Relaxed structures from a DFT study of the aqueous cleavage of the Ti-N bond of Ti(OH)3-NH2 (a cluster model of the oxidised surface of a nitride of Ti) by HF; 3 further explicit waters

They can include metastable forms and fragments. Learned potentials proposed many of the starting structures.

The reactants' complex (1 F, 12 H, 1 N, 6 O and 1 Ti atoms, singlet), relaxed in B3LYP-D4 in a continuum of water:
21
pbc="F F F"
O -0.585 1.09 -1.27
Ti 0.174 -0.531 -1.078
O -0.058 -1.536 0.39
O 1.193 -1.079 -2.498
N -1.576 -1.483 -1.986
F 1.271 1.479 2.004
O 1.868 0.324 -0.119
O -0.136 -0.519 2.854
O -0.698 2.73 0.848
H -0.702 1.719 -0.499
H -0.118 -1.209 1.336
H 1.641 -1.941 -2.52
H -1.459 -2.497 -2.07
H -2.424 -1.326 -1.434
H -1.762 -1.126 -2.928
H 1.663 0.811 0.762
H 2.363 0.951 -0.67
H 0.373 -1.034 3.498
H 0.434 0.27 2.63
H -1.497 2.611 1.384
H 0.036 2.297 1.366

The products' complex (1 F, 12 H, 1 N, 6 O and 1 Ti atoms, singlet), relaxed in B3LYP-D4 in a continuum of water:
21
pbc="F F F"
O 0.096 -0.737 2.551
Ti -0.333 -1.988 1.221
O -0.745 -3.453 1.889
O -1.749 -1.298 0.189
N 1.983 0.372 -0.792
F 1.163 -2.192 0.111
O -1.566 1.283 -0.53
O 0.072 1.188 -2.728
O 0.552 1.669 1.281
H 0.12 -0.933 3.5
H -2.43 1.721 -0.516
H -2.577 -1.779 0.042
H 1.404 0.615 -1.626
H 2.969 0.592 -0.96
H 1.87 -0.634 -0.578
H -0.248 1.687 0.71
H -1.733 0.335 -0.276
H -0.25 0.513 -3.344
H -0.618 1.243 -2.021
H 1.611 0.918 0.021
H 0.41 0.878 1.854

An intermediate (1 F, 12 H, 1 N, 6 O and 1 Ti atoms, singlet), relaxed in B3LYP-D4 in a continuum of water:
21
pbc="F F F"
O 0.994 -0.669 -1.851
Ti -0.902 -0.371 -0.933
O -0.267 1.304 -0.329
O -0.846 -1.424 0.352
N -2.95 0.353 -0.693
F -1.553 -1.177 -2.491
O 1.299 -0.936 2.064
O 2.931 -0.605 -0.081
O 0.689 1.774 2.151
H 1.08 -1.466 -2.397
H -0.185 2.042 -0.953
H -3.108 0.782 0.222
H -3.639 -0.397 -0.798
H -3.177 1.063 -1.396
H 3.556 -1.343 -0.149
H 1.123 0.015 2.252
H 0.516 -1.203 1.528
H 2.416 -0.768 0.756
H 1.781 -0.663 -1.218
H 0.297 1.672 1.243
H -0.054 2.017 2.722
